Relaxed crystal structures

VGa4 (Im-3m), relaxed in PBEsol:
{"group": "Im-3m", "cell": {"a": 5.72}, "sites": [["V", "2a", 0, 0, 0], ["Ga", "8c", 0.25, 0.25, 0.25]]}

PtCd4 (Im-3m), relaxed in PBEsol:
{"group": "Im-3m", "cell": {"a": 6.18}, "sites": [["Pt", "2a", 0, 0, 0], ["Cd", "8c", 0.25, 0.25, 0.25]]}
